Relaxed structures from a DFT study of the aqueous equilibrium [Ce(SO4)2(H2O)6]⁻ ⇌ [Ce(SO4)2(OH)(H2O)5]²⁻ + H⁺; ligand, in any protonation state: sulfate

They can include metastable forms and fragments. Learned potentials proposed many of the starting structures.

A dissolved species (1 Ce, 14 H, 15 O and 2 S atoms, charge -1, doublet), relaxed in B3LYP-D4 in a continuum of water:
32
pbc="F F F"
Ce -0.124 -0.077 0.07
O 2.924 -2.626 -0.808
S 2.28 -1.956 -1.967
O 0.839 -1.698 -1.605
O 2.919 -0.619 -2.187
O 2.352 -2.778 -3.179
O -2.345 0.899 0.463
S -2.97 1.915 1.388
O -2.32 3.228 1.12
O -4.415 1.982 1.143
O -2.683 1.491 2.788
O -1.712 -0.703 -1.961
O 0.174 2.494 0.479
O 0.696 1.17 -2.14
O -0.358 0.18 2.618
O -1.66 -2.067 0.802
O 2.446 0.528 0.267
O 1.304 -1.938 1.297
H -1.996 0.071 -2.472
H -1.063 -1.158 -2.525
H 0.769 2.706 1.214
H -0.704 2.891 0.726
H 1.515 0.675 -2.361
H 0.997 2.047 -1.857
H -1.189 0.691 2.817
H 0.365 0.667 3.041
H -1.521 -2.88 0.291
H -2.598 -1.85 0.681
H 2.564 1.49 0.249
H 2.836 0.21 -0.583
H 0.743 -2.682 1.563
H 1.933 -2.304 0.627

A dissolved species (1 Ce, 10 H, 13 O and 2 S atoms, charge -1, doublet), relaxed in B3LYP-D4 in a continuum of water:
26
pbc="F F F"
Ce -0.056 -0.104 -0.011
O -2.092 0.013 1.482
S -3.165 -0.407 0.506
O -2.475 -0.313 -0.831
O -4.326 0.478 0.574
O -3.529 -1.818 0.77
O 0.45 1.834 1.597
S 0.194 2.983 0.658
O -0.513 2.332 -0.506
O 1.489 3.527 0.189
O -0.637 4.013 1.28
O 2.223 1.014 -0.796
O -0.138 0.019 -2.609
O 1.556 -1.929 -1.01
O -0.845 -2.564 0.575
O 1.337 -0.899 2.028
H 2.051 -2.429 -0.342
H 2.022 -0.278 2.321
H -1.825 -2.569 0.672
H 2.214 1.961 -0.522
H 0.626 0.492 -2.973
H 1.782 -1.758 1.95
H 2.99 0.624 -0.349
H -0.914 0.513 -2.92
H 2.233 -1.55 -1.592
H -0.651 -3.184 -0.144

A dissolved species (1 Ce, 12 H, 14 O and 2 S atoms, charge -1, doublet), relaxed in B3LYP-D4 in a continuum of water:
29
pbc="F F F"
Ce -0.038 -0.326 -0.044
O -2.035 -1.055 1.415
S -1.743 -0.226 2.639
O -0.331 0.257 2.409
O -2.657 0.936 2.669
O -1.832 -1.029 3.86
O 1.222 1.787 -0.109
S 1.076 3.144 -0.757
O -0.208 3.733 -0.29
O 1.025 2.936 -2.231
O 2.215 3.99 -0.383
O -1.613 -1.886 -1.422
O -1.817 1.577 0.016
O 1.603 -1.594 -1.651
O 0.348 -2.729 0.987
O -0.302 0.613 -2.466
O 2.379 -0.481 0.997
H 1.175 -2.086 -2.37
H 0.089 0.033 -3.136
H -1.241 -2.218 -2.254
H 1.177 -2.848 1.476
H -2.262 1.585 0.889
H 2.655 0.446 0.892
H 2.34 -0.623 1.956
H 2.162 -2.245 -1.197
H -0.357 -2.926 1.625
H 0.199 1.47 -2.525
H -1.342 2.444 -0.058
H -1.889 -2.679 -0.934

A dissolved species (1 Ce, 12 H, 14 O and 2 S atoms, charge -1, doublet), relaxed in B3LYP-D4 in a continuum of water:
29
pbc="F F F"
Ce 0.064 0.141 0.169
O -1.628 -0.876 -1.234
S -2.913 -0.447 -1.908
O -3.821 0.082 -0.853
O -3.514 -1.597 -2.591
O -2.572 0.638 -2.869
O 1.245 -1.878 -0.489
S 2.642 -2.442 -0.345
O 3.584 -1.471 -0.967
O 2.714 -3.749 -1.005
O 2.932 -2.558 1.111
O 1.689 -0.405 2.134
O -1.201 -1.431 1.788
O -2.148 1.357 0.815
O -0.322 1.734 -1.849
O 2.386 0.916 -0.681
O 0.557 2.431 1.303
H 2.181 -1.239 1.909
H 1.237 -0.578 2.974
H -1.061 -1.272 2.735
H -2.165 -1.452 1.672
H -2.875 0.962 0.261
H -2.141 2.302 0.601
H -1.159 1.453 -2.306
H -0.433 2.674 -1.641
H 2.93 0.103 -0.866
H 2.303 1.378 -1.53
H 0.014 2.661 2.073
H 1.476 2.561 1.588

A dissolved species (1 Ce, 12 H, 14 O and 2 S atoms, charge -1, doublet), relaxed in B3LYP-D4 in a continuum of water:
29
pbc="F F F"
Ce -0.035 0.245 0.379
O 1.712 -0.365 -1.223
S 1.911 0.072 -2.656
O 2.324 1.5 -2.634
O 0.589 -0.06 -3.341
O 2.923 -0.772 -3.297
O 0.426 -1.951 1.301
S -0.285 -3.284 1.367
O 0.513 -4.226 2.159
O -0.466 -3.769 -0.027
O -1.616 -3.049 1.996
O -1.239 2.325 1.408
O -1.062 -1.465 -1.33
O -2.245 -0.513 1.42
O 1.484 2.302 -0.167
O -1.07 1.393 -1.719
O 1.272 0.698 2.546
H -2.132 2.497 1.07
H -0.768 3.168 1.316
H -0.562 -1.32 -2.156
H -0.839 -2.377 -1.016
H -2.134 -1.461 1.709
H -2.487 -0.014 2.215
H 1.053 3.17 -0.189
H 1.845 2.159 -1.08
H -0.869 2.341 -1.755
H -0.584 0.989 -2.481
H 1.027 0.158 3.315
H 1.314 1.611 2.87

A dissolved species (1 Ce, 12 H, 14 O and 2 S atoms, charge -1, doublet), relaxed in B3LYP-D4 in a continuum of water:
29
pbc="F F F"
Ce 0.172 0.145 -0.224
O 0.572 0.5 2.156
S 1.184 -0.265 3.305
O 1.151 0.558 4.518
O 0.396 -1.517 3.481
O 2.585 -0.604 2.928
O -2.025 0.969 0.388
S -3.334 1.242 -0.32
O -3.077 2.29 -1.346
O -4.335 1.689 0.654
O -3.758 -0.021 -0.985
O 2.421 -1.075 0.297
O 1.946 2.029 -0.051
O -0.576 -2.002 1.018
O -1.447 -1.139 -1.784
O 1.473 -0.339 -2.429
O -0.483 1.951 -1.942
H 2.393 -2.031 0.138
H 2.602 -0.972 1.271
H 2.692 1.82 0.533
H 2.346 2.319 -0.886
H -0.249 -1.958 1.956
H -0.24 -2.835 0.656
H -2.37 -0.851 -1.548
H -1.426 -2.098 -1.641
H 2.255 -0.903 -2.317
H 0.939 -0.772 -3.113
H -0.356 1.71 -2.872
H -1.451 2.161 -1.842

A dissolved species (1 Ce, 12 H, 14 O and 2 S atoms, charge -1, doublet), relaxed in B3LYP-D4 in a continuum of water:
29
pbc="F F F"
Ce 0.159 0.138 -0.18
O 0.546 0.477 2.195
S 1.218 -0.275 3.321
O 1.115 0.501 4.561
O 0.535 -1.592 3.451
O 2.643 -0.483 2.938
O -2.06 0.922 0.382
S -3.36 1.195 -0.344
O -3.096 2.266 -1.345
O -4.382 1.611 0.62
O -3.755 -0.058 -1.043
O 2.5 -0.93 0.298
O 1.79 2.153 -0.035
O -0.468 -2.055 1.007
O -1.425 -1.186 -1.776
O 1.425 -0.394 -2.402
O -0.508 1.904 -1.957
H 2.532 -1.883 0.123
H 2.682 -0.83 1.271
H 2.596 1.978 0.476
H 2.095 2.525 -0.878
H -0.126 -2.873 0.613
H -0.117 -2.027 1.937
H -2.35 -0.887 -1.565
H -1.412 -2.14 -1.601
H 2.224 -0.935 -2.302
H 0.864 -0.878 -3.03
H -0.393 1.632 -2.88
H -1.473 2.122 -1.853

A dissolved species (1 Ce, 12 H, 14 O and 2 S atoms, charge -1, doublet), relaxed in B3LYP-D4 in a continuum of water:
29
pbc="F F F"
Ce -0.13 0.273 -0.222
O -0.393 -2.034 -1.088
S -0.223 -3.352 -0.373
O 1.041 -3.253 0.426
O -0.143 -4.445 -1.345
O -1.378 -3.517 0.548
O 1.715 1.741 0.719
S 1.279 3.091 0.205
O 0.244 2.75 -0.837
O 2.401 3.83 -0.372
O 0.628 3.841 1.304
O -1.254 1.797 1.611
O -2.211 -0.923 0.844
O 2.207 -0.908 -0.623
O 0.6 -0.999 1.956
O 0.422 0.469 -2.762
O -2.281 0.977 -1.506
H 1.422 -0.614 2.299
H 2.876 -0.533 -0.031
H 1.113 -0.145 -3.057
H -2.343 -0.695 1.776
H -0.717 2.616 1.722
H -3.046 1.103 -0.922
H 2.046 -1.82 -0.293
H -2.204 1.804 -2.007
H 0.851 -1.895 1.627
H -2.034 -1.897 0.831
H 0.786 1.356 -2.918
H -1.278 1.38 2.486

A dissolved species (1 Ce, 14 H, 15 O and 2 S atoms, charge -1, doublet), relaxed in B3LYP-D4 in a continuum of water:
32
pbc="F F F"
Ce -0.229 0.216 -0.176
O -0.951 0.179 2.209
S -1.588 -0.809 3.156
O -0.744 -2.036 3.166
O -1.678 -0.219 4.496
O -2.94 -1.136 2.622
O 1.631 -0.903 -1.469
S 3.097 -0.658 -1.717
O 3.227 0.678 -2.367
O 3.785 -0.642 -0.396
O 3.636 -1.716 -2.579
O -0.862 -0.925 -2.467
O -0.25 2.559 1.083
O 1.012 1.973 -1.605
O -2.022 1.799 -1.262
O -2.645 -0.772 -0.026
O 1.921 0.348 1.259
O 0.053 -2.232 0.607
H 0.987 -2.473 0.512
H -0.93 3.136 0.7
H 1.831 -0.156 2.082
H 1.223 2.784 -1.118
H -2.868 -0.974 0.921
H -2.818 1.294 -1.494
H 0.063 -1.096 -2.725
H -0.643 2.217 1.907
H 2.689 -0.051 0.768
H -2.737 -1.61 -0.505
H -1.75 2.244 -2.08
H -1.223 -0.34 -3.152
H -0.156 -2.289 1.578
H 1.881 1.609 -1.928

A dissolved species (1 Ce, 10 H, 13 O and 2 S atoms, charge -1, doublet), relaxed in B3LYP-D4 in a continuum of water:
26
pbc="F F F"
Ce 0.07 0.201 -0.095
O 0.064 -0.716 2.274
S 1.193 -1.714 2.181
O 1.878 -1.35 0.888
O 2.103 -1.593 3.32
O 0.627 -3.076 2.067
O -1.732 -0.049 -1.912
S -2.936 -0.191 -1.018
O -4.036 0.667 -1.46
O -3.335 -1.613 -0.953
O -2.417 0.24 0.335
O 1.379 -0.457 -2.235
O -0.088 2.45 -1.419
O -0.648 -2.307 -0.341
O -0.266 2.152 1.612
O 2.384 1.443 0.074
H 2.341 -0.359 -2.15
H 2.347 2.276 0.57
H -1.619 -2.376 -0.459
H -0.348 2.316 -2.344
H -1.076 2.665 1.46
H 2.942 0.853 0.608
H 1.243 -1.381 -2.501
H -0.379 1.755 2.49
H -0.411 -2.822 0.46
H 0.719 2.988 -1.454

A dissolved species (1 Ce, 8 H, 12 O and 2 S atoms, charge -1, doublet), relaxed in B3LYP-D4 in a continuum of water:
23
pbc="F F F"
Ce 0.113 -0.004 0.048
O 1.059 -0.589 -3.685
S 0.773 0.662 -2.949
O 1.705 0.761 -1.766
O -0.589 0.554 -2.3
O 0.862 1.839 -3.808
O 0.525 2.078 1.371
S -0.899 2.447 1.73
O -1.716 1.597 0.789
O -1.149 3.871 1.526
O -1.164 2.027 3.123
O 2.448 -0.559 0.96
O 0.752 -2.122 -1.36
O -2.011 -1.461 -0.043
O -0.318 -0.593 2.567
H 2.466 -0.875 1.877
H 2.965 -1.206 0.453
H 0.048 -2.789 -1.394
H 0.89 -1.834 -2.292
H -2.315 -1.685 -0.937
H -2.777 -1.05 0.39
H -0.992 -1.28 2.691
H -0.677 0.212 3.008

A dissolved species (1 Ce, 12 H, 14 O and 2 S atoms, charge -1, doublet), relaxed in B3LYP-D4 in a continuum of water:
29
pbc="F F F"
Ce -0.18 -0.124 0.187
O 1.606 1.594 0.216
S 2.41 2.15 -0.935
O 3.545 2.924 -0.426
O 1.5 2.988 -1.759
O 2.877 0.979 -1.744
O -0.464 -2.618 -0.008
S -1.56 -2.884 0.999
O -2.84 -3.062 0.274
O -1.239 -4.041 1.834
O -1.615 -1.615 1.803
O 0.5 -0.332 -2.325
O -0.973 1.995 -1.18
O -2.439 -0.635 -1.048
O -1.682 1.378 1.708
O 2.224 -1.186 -0.075
O 0.853 -0.325 2.574
H -0.092 0.161 -2.914
H 1.376 0.115 -2.392
H -1.464 2.614 -0.617
H -0.148 2.476 -1.444
H -3.113 0.047 -0.909
H -2.826 -1.472 -0.702
H -1.939 0.931 2.531
H -1.265 2.208 1.99
H 2.687 -0.555 -0.67
H 2.203 -2.027 -0.557
H 1.754 -0.685 2.577
H 0.305 -0.997 3.015

A dissolved species (1 Ce, 10 H, 13 O and 2 S atoms, charge -1, doublet), relaxed in B3LYP-D4 in a continuum of water:
26
pbc="F F F"
Ce 0.176 -0.196 0.207
O 1.598 -2.141 -0.536
S 2.62 -2.138 0.577
O 3.978 -2.282 0.058
O 2.278 -3.201 1.547
O 2.413 -0.789 1.223
O -0.001 0.142 -2.202
S -0.832 1.166 -2.945
O -0.838 0.857 -4.376
O -0.241 2.5 -2.671
O -2.213 1.096 -2.374
O -0.345 -2.221 1.801
O 0.298 0.953 2.501
O 1.288 2.03 -0.438
O -2.003 -1.294 -0.738
O -1.776 1.521 0.289
H -0.595 -1.942 2.696
H 0.487 -2.737 1.909
H 0.87 0.517 3.154
H -0.53 1.147 2.967
H 0.803 2.366 -1.234
H 1.237 2.735 0.225
H -2.724 -1.419 -0.102
H -2.335 -0.637 -1.386
H -2.116 1.541 -0.639
H -1.496 2.428 0.488

A dissolved species with 12 outer waters (1 Ce, 36 H, 26 O and 2 S atoms, charge -1, doublet), relaxed in B3LYP-D4 in a continuum of water:
65
pbc="F F F"
Ce -0.835 -0.305 -0.63
O -3.182 -0.504 0.576
S -2.969 0.519 1.656
O -1.498 0.815 1.574
O -3.754 1.727 1.378
O -3.292 -0.058 2.977
O 0.612 1.568 -0.914
S 0.83 2.858 -1.647
O -0.364 3.719 -1.429
O 0.956 2.551 -3.096
O 2.049 3.486 -1.115
O -2.274 -2.031 -2.024
O -2.363 1.801 -1.194
O 1.068 -1.711 -1.751
O -1.037 -2.708 0.428
O -0.704 0.289 -3.188
O 1.133 -0.509 1.11
H 0.7 -2.135 -2.562
H -0.427 -0.467 -3.737
H -2.279 -2.747 -1.365
H -0.144 -3.098 0.498
H -2.974 2.025 -0.468
H 1.685 0.306 1.079
H 0.859 -0.605 2.056
H 1.35 -2.424 -1.134
H -1.372 -2.666 1.362
H -0.066 1.018 -3.35
H -1.768 2.581 -1.282
H -3.198 -1.671 -2.038
O -4.656 -0.765 -1.693
H -4.309 -0.571 -0.791
H -5.441 -1.316 -1.553
O 2.769 1.816 1.153
H 2.563 2.377 0.377
H 3.54 1.266 0.871
O 3.35 1.454 -3.992
H 2.516 1.877 -3.692
H 3.465 0.706 -3.368
O -1.406 0.624 4.918
H -2.14 0.415 4.297
H -1.699 0.279 5.775
O 4.749 0.168 0.202
H 4.326 -0.176 -0.624
H 4.857 -0.609 0.77
O 3.571 -0.66 -2.142
H 4.075 -1.389 -2.537
H 2.654 -1.014 -2.032
O -1.809 -2.506 3.033
H -0.963 -2.116 3.347
H -2.433 -1.752 3.074
O 1.768 -3.087 0.481
H 1.803 -2.168 0.836
H 2.594 -3.523 0.736
O -0.594 4.69 1.209
H -0.217 3.953 1.741
H -0.523 4.375 0.283
O 0.432 -0.98 3.709
H 1.159 -1.218 4.304
H -0.139 -0.346 4.215
O -0.378 -2.418 -3.951
H -1.205 -2.467 -3.42
H -0.391 -3.167 -4.564
O 0.409 2.516 2.668
H 1.234 2.226 2.233
H -0.275 1.884 2.357

A dissolved species with 12 outer waters (1 Ce, 36 H, 26 O and 2 S atoms, charge -1, doublet), relaxed in B3LYP-D4 in a continuum of water:
65
pbc="F F F"
Ce -0.344 0.424 -0.967
O -2.617 -0.227 0.097
S -2.475 0.325 1.476
O -1.021 0.74 1.554
O -3.322 1.523 1.635
O -2.775 -0.695 2.488
O 1.039 2.475 -1.028
S 0.909 3.913 -1.432
O -0.191 4.513 -0.618
O 0.556 3.972 -2.871
O 2.181 4.611 -1.167
O -1.685 -1.075 -2.513
O -2.019 2.478 -0.827
O 1.52 -0.389 -2.578
O -0.077 -2.062 -0.092
O -0.64 1.564 -3.324
O 1.833 0.19 0.484
H 1.581 -1.37 -2.535
H -0.096 1.043 -3.935
H -1.222 -1.481 -3.285
H 0.529 -2.137 0.676
H -2.616 2.433 -0.057
H 1.965 0.931 1.139
H 1.859 -0.626 1.02
H 2.393 -0.052 -2.287
H -0.921 -2.45 0.239
H -0.214 2.457 -3.295
H -1.509 3.315 -0.717
H -2.188 -1.817 -2.095
O 0.717 0.097 3.59
H 1.418 0.745 3.398
H 0.019 0.32 2.929
O -2.272 -3.163 1.234
H -2.518 -2.352 1.731
H -1.623 -3.634 1.811
O 4.055 3.126 0.215
H 4.108 2.306 -0.319
H 3.413 3.685 -0.282
O -3.112 -3.137 -1.402
H -2.834 -3.244 -0.463
H -2.896 -3.98 -1.827
O -0.163 3.393 1.97
H -0.569 2.514 1.813
H -0.189 3.836 1.094
O 1.495 -2.083 2.216
H 2.392 -2.368 2.449
H 1.26 -1.344 2.843
O -0.355 -2.469 -4.489
H 0.262 -2.812 -3.804
H 0.198 -1.929 -5.075
O 1.158 -3.116 -2.28
H 1.809 -3.799 -2.062
H 0.687 -2.891 -1.439
O -0.271 -4.19 2.809
H 0.398 -3.493 2.623
H 0.125 -5.012 2.483
O 2.319 2.212 2.195
H 2.973 2.621 1.578
H 1.496 2.754 2.119
O 3.82 0.651 -1.268
H 4.566 0.038 -1.197
H 3.19 0.392 -0.547
O -5.441 1.557 3.43
H -4.683 1.513 2.805
H -5.386 0.73 3.933

A dissolved species with 12 outer waters (1 Ce, 34 H, 25 O and 2 S atoms, charge -1, doublet), relaxed in B3LYP-D4 in a continuum of water:
62
pbc="F F F"
Ce 0.517 -0.538 0.271
O -1.406 -0.986 1.982
S -2.483 -1.493 1.063
O -2.005 -1.075 -0.298
O -3.779 -0.865 1.375
O -2.567 -2.959 1.148
O 0.74 1.295 2.097
S -0.189 2.326 1.526
O -0.659 1.716 0.239
O 0.54 3.585 1.254
O -1.315 2.576 2.436
O 2.343 1.045 -0.668
O 0.312 -0.7 -2.266
O 2.656 -1.856 -0.534
O 0.112 -3.175 0.214
O 1.786 -1.629 2.29
H 2.474 -2.808 -0.575
H 2.296 -2.402 2.005
H -0.769 -3.382 0.589
H 2.062 1.964 -0.913
H 1.125 -0.401 -2.744
H 1.138 -1.966 2.967
H 3.11 1.157 -0.05
H -0.465 -0.296 -2.736
H 2.921 -1.611 -1.435
H 0.032 -3.395 -0.744
O -0.185 -2.322 3.985
H -0.404 -3.266 3.968
H -0.794 -1.904 3.329
O -0.185 -3.374 -2.516
H 0.411 -3.859 -3.104
H 0.099 -2.427 -2.555
O 4.331 1.461 1.119
H 5.248 1.17 1.001
H 4.011 1.06 1.971
O -3.844 1.914 1.585
H -2.942 2.162 1.891
H -3.833 0.932 1.567
O 3.277 4.017 1.785
H 3.73 3.191 1.52
H 2.327 3.829 1.639
O -4.12 2.283 -1.1
H -4.741 3.013 -1.244
H -3.994 2.246 -0.116
O -5.364 -0.253 -0.946
H -4.983 0.637 -1.114
H -4.881 -0.553 -0.151
O 3.088 0.582 3.345
H 2.796 -0.32 3.088
H 2.3 1.108 3.093
O -2.838 -2.284 -2.613
H -2.047 -2.836 -2.773
H -2.653 -1.9 -1.724
O 2.667 0.263 -3.266
H 2.785 0.558 -2.332
H 3.384 -0.366 -3.436
O -1.934 0.159 -3.508
H -2.37 -0.714 -3.345
H -1.848 0.228 -4.471
O 1.534 3.565 -1.303
H 1.146 3.722 -0.41
H 2.298 4.159 -1.351

A dissolved species with 12 outer waters (1 Ce, 34 H, 25 O and 2 S atoms, charge -1, doublet), relaxed in B3LYP-D4 in a continuum of water:
62
pbc="F F F"
Ce 0.042 -0.28 -0.195
O -2.261 -0.156 0.925
S -3.16 -0.529 -0.226
O -2.217 -0.557 -1.399
O -4.197 0.488 -0.432
O -3.732 -1.864 0.008
O 0.209 1.53 1.64
S -0.016 2.778 0.833
O -0.459 2.25 -0.505
O 1.264 3.498 0.671
O -1.044 3.625 1.441
O 2.38 1.02 -0.423
O 0.274 0.019 -2.693
O 1.742 -1.996 -1.219
O -0.824 -2.789 0.133
O 1.277 -1.154 1.853
H 2.175 -2.579 -0.571
H 2.106 -0.643 2
H -1.77 -2.848 0.357
H 2.248 1.98 -0.304
H 1.179 0.142 -3.033
H 1.543 -2.092 1.716
H 2.901 0.749 0.376
H -0.336 0.634 -3.176
H 2.436 -1.543 -1.749
H -0.743 -3.192 -0.773
O 3.115 -0.167 -2.726
H 3.056 0.416 -1.931
H 4.002 -0.05 -3.093
O -2.244 -2.182 -3.565
H -2.283 -1.507 -2.844
H -2.225 -1.684 -4.396
O -0.226 -3.64 -2.365
H 0.546 -3.056 -2.216
H -0.852 -3.12 -2.919
O 3.181 2.998 2.674
H 2.711 3.041 3.541
H 2.505 3.233 2.002
O -4.194 -3.661 -2.123
H -4.09 -3.059 -1.356
H -3.598 -3.265 -2.79
O -1.604 1.549 -3.902
H -1.302 2.288 -4.45
H -2.119 1.968 -3.165
O 3.514 0.439 1.972
H 3.453 1.375 2.317
H 4.431 0.154 2.095
O -3.067 1.967 2.572
H -2.423 2.631 2.252
H -2.846 1.175 2.039
O 0.076 1.028 4.305
H 0.085 1.221 3.337
H 0.48 0.15 4.379
O 1.603 -3.759 1.077
H 1.694 -4.52 1.669
H 0.648 -3.692 0.859
O 1.8 3.01 5.066
H 2.343 2.715 5.813
H 1.18 2.259 4.881
O -2.882 2.661 -1.729
H -2.045 2.624 -1.214
H -3.438 1.966 -1.319

A dissolved species with 12 outer waters (1 Ce, 38 H, 27 O and 2 S atoms, charge -1, doublet), relaxed in B3LYP-D4 in a continuum of water:
68
pbc="F F F"
Ce 0.196 0.39 -0.159
O 3.494 -2.843 -0.847
S 2.935 -1.691 -1.602
O 1.557 -1.417 -1.087
O 3.771 -0.482 -1.385
O 2.851 -2.013 -3.045
O -2.158 1.467 0
S -2.84 2.415 0.949
O -2.149 3.728 0.862
O -4.259 2.535 0.582
O -2.702 1.866 2.328
O -0.822 -0.013 -2.467
O 0.284 2.974 -0.255
O 1.817 1.386 -2.069
O -0.11 1.151 2.347
O -1.588 -1.521 0.127
O 2.562 0.862 0.817
O 0.842 -1.296 1.878
H -1.801 -0.08 -2.447
H -0.492 -0.808 -2.965
H 1.077 3.331 0.207
H -0.503 3.389 0.163
H 2.682 0.953 -1.9
H 1.952 2.329 -1.894
H -1.067 1.331 2.52
H 0.097 0.262 2.694
H -2.128 -1.556 -0.678
H -2.231 -1.289 0.857
H 2.733 1.83 0.873
H 3.211 0.493 0.184
H 0.395 -2.172 1.811
H 1.803 -1.52 1.907
O -0.416 -3.709 1.388
H -0.946 -3.128 0.802
H 0.261 -4.108 0.798
O -5.4 -0.06 0.328
H -4.936 -0.256 -0.51
H -5.159 0.88 0.481
O -3.544 0.082 -1.88
H -3.14 0.676 -1.2
H -3.995 0.672 -2.502
O 1.481 -4.688 -0.425
H 2.248 -4.082 -0.568
H 1.85 -5.582 -0.387
O -3.344 -0.885 2.061
H -4.151 -0.743 1.514
H -3.084 0.029 2.306
O 1.115 3.405 3.429
H 0.733 2.549 3.13
H 0.362 4.037 3.336
O -1.058 5.061 2.992
H -1.686 5.064 3.729
H -1.515 4.571 2.268
O 0.113 -2.209 -3.782
H -0.21 -2.942 -3.204
H 1.072 -2.163 -3.588
O 3.452 -2.216 1.865
H 4.114 -1.524 2.01
H 3.548 -2.462 0.916
O 2.352 0.272 -4.717
H 2.592 -0.548 -4.24
H 2.039 0.851 -3.997
O 2.541 3.582 1.169
H 3.177 4.31 1.109
H 2.11 3.639 2.067
O -0.721 -4.198 -2.056
H 0.075 -4.395 -1.508
H -1.337 -3.772 -1.441

A dissolved species with 12 outer waters (1 Ce, 38 H, 27 O and 2 S atoms, charge -1, doublet), relaxed in B3LYP-D4 in a continuum of water:
68
pbc="F F F"
Ce 0.081 0.254 -0.484
O 3.43 -2.401 -1.046
S 2.724 -1.7 -2.156
O 1.314 -1.457 -1.713
O 3.373 -0.385 -2.406
O 2.694 -2.517 -3.38
O -2.145 1.256 -0.338
S -2.97 2.217 0.452
O -2.317 3.551 0.428
O -4.313 2.268 -0.162
O -3.041 1.733 1.859
O -1.288 -0.278 -2.655
O 0.226 2.854 -0.469
O 1.155 1.306 -2.71
O -0.412 0.663 2.015
O -1.54 -1.719 0.19
O 2.552 0.92 -0.045
O 1.544 -1.509 1.166
H -2.031 -0.899 -2.476
H -0.739 -0.712 -3.351
H 0.951 3.222 0.085
H -0.61 3.26 -0.156
H 2.022 0.852 -2.788
H 1.358 2.216 -2.443
H -1.279 1.092 2.167
H 0.26 1.194 2.502
H -2.135 -1.924 -0.57
H -2.17 -1.445 0.902
H 2.722 1.857 0.188
H 3.104 0.694 -0.82
H 1.005 -2.303 1.385
H 2.213 -1.844 0.54
O -3.509 -0.941 1.924
H -3.368 0.031 2.042
H -3.642 -1.308 2.811
O 3.174 -0.25 2.915
H 2.518 -0.764 2.374
H 3.306 -0.769 3.723
O 2.424 3.441 1.043
H 2.237 3.078 1.943
H 2.97 4.232 1.161
O 2.16 -4.766 -0.143
H 2.613 -3.958 -0.464
H 1.373 -4.433 0.332
O -3.361 -1.863 -1.847
H -3.762 -2.645 -2.253
H -4.089 -1.368 -1.386
O -0.728 4.192 2.686
H -0.018 3.532 2.647
H -1.308 3.969 1.927
O 5.114 -1.161 0.886
H 4.511 -0.814 1.572
H 4.521 -1.546 0.207
O 0.211 -1.625 -4.594
H 1.066 -1.947 -4.236
H 0.45 -1.091 -5.366
O 1.683 2.003 3.217
H 1.632 2.29 4.141
H 2.285 1.212 3.207
O -3.496 1.669 -3.069
H -3.785 1.856 -2.157
H -2.708 1.103 -2.957
O -5.157 -0.49 -0.341
H -4.961 0.471 -0.372
H -4.767 -0.776 0.511
O -0.083 -3.716 1.273
H -0.504 -4.065 2.073
H -0.74 -3.102 0.857

A dissolved species (1 Ce, 9 H, 13 O and 2 S atoms, charge -2, doublet), relaxed in B3LYP-D4 in a continuum of water:
25
pbc="F F F"
Ce 0.054 -0.5 -0.121
O -0.311 0.882 -2.318
S 0.981 0.55 -3.013
O 1.843 -0.042 -1.929
O 0.723 -0.487 -4.045
O 1.6 1.743 -3.596
O 1.479 1.146 1.027
S 1.327 2.102 2.184
O 0.209 3.033 1.863
O 2.583 2.836 2.387
O 0.978 1.302 3.392
O -1.556 1.554 0.44
O -0.441 -2.181 -2.175
O -0.564 -0.673 2.423
O -2.356 -1.529 0.036
O 1.343 -2.265 0.469
H -1.743 1.987 -0.407
H 0.061 -3.001 -2.049
H -0.036 0.022 2.901
H 1.558 -2.448 1.394
H -2.754 -1.586 0.918
H -1.491 -0.458 2.603
H -2.44 -2.419 -0.342
H -0.06 -1.767 -2.985
H -0.988 2.197 0.941

A dissolved species (1 Ce, 11 H, 14 O and 2 S atoms, charge -2, doublet), relaxed in B3LYP-D4 in a continuum of water:
28
pbc="F F F"
Ce -0.077 0.246 0.394
O 0.801 1.408 -1.658
S 0.995 2.843 -2.065
O -0.332 3.522 -1.993
O 1.934 3.472 -1.092
O 1.539 2.908 -3.429
O -0.44 -1.547 -1.362
S -0.335 -3.041 -1.232
O -0.902 -3.695 -2.417
O 1.1 -3.387 -1.053
O -1.097 -3.429 0.001
O -0.695 1.062 2.425
O -1.868 1.875 -0.532
O 0.189 -1.962 1.929
O 2.19 -1.034 -0.137
O -2.433 -1.016 0.659
O 1.875 1.864 1.06
H 2.748 -1.185 0.641
H -1.432 0.663 2.91
H -2.18 -1.946 0.466
H -2.35 2.353 0.16
H -0.381 -1.836 2.703
H 1.976 2.53 0.328
H 1.654 2.377 1.852
H 1.933 -1.935 -0.455
H -2.749 -1.023 1.576
H -1.399 2.567 -1.071
H -0.262 -2.655 1.39

A dissolved species (1 Ce, 13 H, 15 O and 2 S atoms, charge -2, doublet), relaxed in B3LYP-D4 in a continuum of water:
31
pbc="F F F"
Ce 0.252 0.59 0.417
O -1.365 1.455 -1.357
S -1.707 0.827 -2.685
O -0.416 0.576 -3.394
O -2.392 -0.465 -2.416
O -2.562 1.737 -3.457
O 0.865 -1.754 1.266
S 0.476 -3.164 0.888
O 0.812 -3.367 -0.548
O 1.207 -4.115 1.738
O -0.994 -3.3 1.082
O 1.024 -0.888 -1.548
O -1.809 2.111 1.233
O 3.113 0.503 0.66
O -0.36 -0.042 2.978
O 1.383 2.262 1.57
O 1.383 2.021 -1.57
O -1.91 -0.869 0.286
H 0.887 -1.849 -1.356
H 0.537 -0.639 -2.362
H -1.511 2.989 1.519
H -2.134 2.234 0.322
H 2.744 1.26 1.191
H 3.3 -0.195 1.305
H -0.039 -0.951 2.813
H -1.317 -0.13 3.104
H 1.18 2.385 2.508
H 0.918 1.67 -2.358
H 2.313 1.777 -1.695
H -1.705 -1.805 0.529
H -2.175 -0.866 -0.662

A dissolved species (1 Ce, 7 H, 12 O and 2 S atoms, charge -2, doublet), relaxed in B3LYP-D4 in a continuum of water:
22
pbc="F F F"
Ce 0.647 0.104 0.207
O 0.164 -1.046 2.44
S 0.578 0.05 3.393
O 1.008 1.171 2.471
O -0.564 0.475 4.214
O 1.709 -0.389 4.222
O -1.79 0.499 -0.035
S -2.845 0.132 -1.05
O -2.887 -1.355 -1.142
O -4.146 0.669 -0.632
O -2.429 0.703 -2.363
O -0.39 -2.16 -0.533
O 1.873 2.359 -0.246
O 0.26 0.633 -2.318
O 2.575 -0.987 -0.131
H -1.332 -1.986 -0.803
H 0.033 -2.571 -1.302
H 2.31 2.411 -1.111
H 2.563 2.575 0.402
H -0.724 0.67 -2.467
H 0.593 -0.044 -2.928
H 2.793 -1.915 -0.289
